Relaxed point defects in K2GaLi3Se4 (Ibam)

Each is one defect in a periodic cell, named by the atoms that it adds and removes. Nearby atoms may have rearranged, and its site needn't be the most stable one. Unless it was free, the lattice is the bulk crystal's, which may come from another functional.

Li in place of one Ga atom (Ga15K32Li49Se64, charge -2), relaxed in r2SCAN:
160
Lattice="-11.8321 11.7898 0 -11.8321 -11.7898 0 0 11.7898 13.7551" pbc="T T T"
K -13.273 -4.488 0.009
K -7.367 -4.463 0.003
K -16.271 -1.42 0.011
K -10.318 -1.433 0
K -13.344 1.431 0.005
K -7.391 1.418 0.014
K -4.44 4.443 0.023
K -16.296 4.462 0
K -10.389 4.487 0.008
K -7.391 7.344 0.022
K -10.364 -7.421 0.077
K -4.312 -1.424 0.07
K -19.348 1.424 0.069
K -13.299 7.418 0.077
K -1.408 1.349 0.172
K -10.42 10.438 0.171
Se -22.195 1.51 1.922
Se -13.298 10.277 1.924
Se -13.438 -7.295 2.022
Se -16.162 -4.461 1.997
Se -10.244 -4.482 2.015
Se -19.114 -1.431 2.029
Se -13.202 -1.409 2.015
Se -7.292 -1.406 2.01
Se -16.368 1.403 2.01
Se -10.456 1.407 2.016
Se -4.547 1.429 2.03
Se -19.287 4.541 2.012
Se -13.416 4.479 2.015
Se -7.498 4.46 1.998
Se -16.205 7.247 2.012
Se -10.224 7.293 2.022
Li -20.716 2.866 3.343
Li -14.778 8.922 3.344
Li -11.832 -5.932 3.439
Li -11.83 -3.037 3.439
Li -14.794 -2.868 3.445
Li -8.867 -2.869 3.433
Ga -17.771 -0.001 3.438
Li -14.798 -0.001 3.438
Ga -11.83 -0.001 3.438
Li -8.862 -0.001 3.438
Ga -5.891 -0.001 3.439
Li -14.793 2.866 3.432
Li -8.867 2.867 3.445
Li -17.752 3.029 3.428
Li -11.83 3.035 3.438
Li -5.91 3.03 3.448
Ga -20.691 5.9 3.447
Ga -14.803 5.886 3.446
Li -11.831 5.931 3.439
Ga -8.859 5.888 3.43
Li -5.915 5.895 3.406
Ga -2.972 5.901 3.431
Li -17.742 8.758 3.428
Li -5.919 8.758 3.448
Li -11.831 8.901 3.437
Li -14.649 11.788 3.438
Li -11.831 11.788 3.438
Li -9.013 11.788 3.437
Li -11.832 14.676 3.438
Li -2.947 2.867 3.534
Li -17.747 5.894 3.472
Li -8.883 8.922 3.534
Se -19.115 1.429 4.846
Se -16.38 10.358 4.848
Se -13.418 -4.481 4.862
Se -16.37 -1.405 4.867
Se -10.458 -1.409 4.862
Se -13.203 1.407 4.861
Se -7.293 1.403 4.867
Se -22.058 4.494 4.854
Se -16.163 4.459 4.879
Se -10.245 4.48 4.862
Se -4.375 4.541 4.864
Se -7.456 7.248 4.865
Se -19.332 7.328 4.879
Se -13.438 7.293 4.854
Se -10.364 10.277 4.953
Se -13.3 13.3 4.954
K -13.24 10.438 6.706
K -10.421 13.139 6.704
K -1.468 4.371 6.799
K -10.364 7.419 6.8
K -7.516 10.365 6.808
K -16.146 13.212 6.807
K -13.345 -1.432 6.872
K -7.391 -1.42 6.864
K -16.272 1.419 6.864
K -10.318 1.432 6.876
K -19.223 4.444 6.854
K -13.273 4.487 6.867
K -7.367 4.462 6.874
K -22.222 7.301 6.869
K -16.272 7.345 6.853
K -4.464 7.327 6.878
Se -10.447 -1.421 8.856
Se -13.216 1.421 8.856
Se -7.283 1.409 8.886
Se -16.165 4.487 8.891
Se -10.25 4.493 8.882
Se -4.329 4.481 8.9
Se -19.331 7.302 8.892
Se -13.416 7.308 8.898
Se -7.503 7.308 8.9
Se -1.582 7.297 8.883
Se -16.371 10.382 8.897
Se -10.466 10.392 8.94
Se -4.549 10.381 8.886
Se -13.197 13.187 8.939
Se -7.293 13.198 8.895
Se -10.248 16.271 8.899
Li -14.788 0.007 10.307
Ga -11.832 0 10.274
Li -8.877 -0.007 10.307
Li -14.789 2.866 10.316
Li -8.879 2.865 10.306
Li -17.749 3.023 10.316
Li -11.838 3.022 10.306
Li -5.917 3.02 10.317
Li -17.749 5.894 10.315
Ga -14.787 5.895 10.315
Li -11.832 5.894 10.315
Ga -8.88 5.895 10.316
Li -5.917 5.894 10.316
Li -17.749 8.767 10.317
Li -11.838 8.768 10.327
Li -5.917 8.77 10.316
Li -20.709 8.923 10.316
Li -14.788 8.923 10.315
Li -8.879 8.924 10.325
Li -2.954 8.925 10.306
Ga -17.749 11.788 10.317
Li -14.787 11.783 10.327
Li -8.877 11.797 10.326
Ga -5.917 11.791 10.316
Li -14.786 14.654 10.325
Li -8.877 14.656 10.314
Li -11.827 14.811 10.328
Ga -14.786 17.685 10.316
Li -11.834 17.684 10.315
Ga -8.879 17.685 10.316
Li -11.827 20.559 10.305
Ga -11.832 11.789 10.359
Se -10.467 1.398 11.693
Se -13.417 4.482 11.734
Se -7.505 4.482 11.732
Se -16.166 7.302 11.74
Se -10.251 7.296 11.749
Se -4.33 7.308 11.731
Se -19.127 10.382 11.736
Se -7.284 10.381 11.746
Se -1.366 10.392 11.692
Se -16.382 13.198 11.747
Se -4.54 13.198 11.735
Se -13.415 16.283 11.749
Se -7.5 16.277 11.741
Se -10.249 19.097 11.733
Se -13.217 10.368 11.776
Se -10.448 13.21 11.776
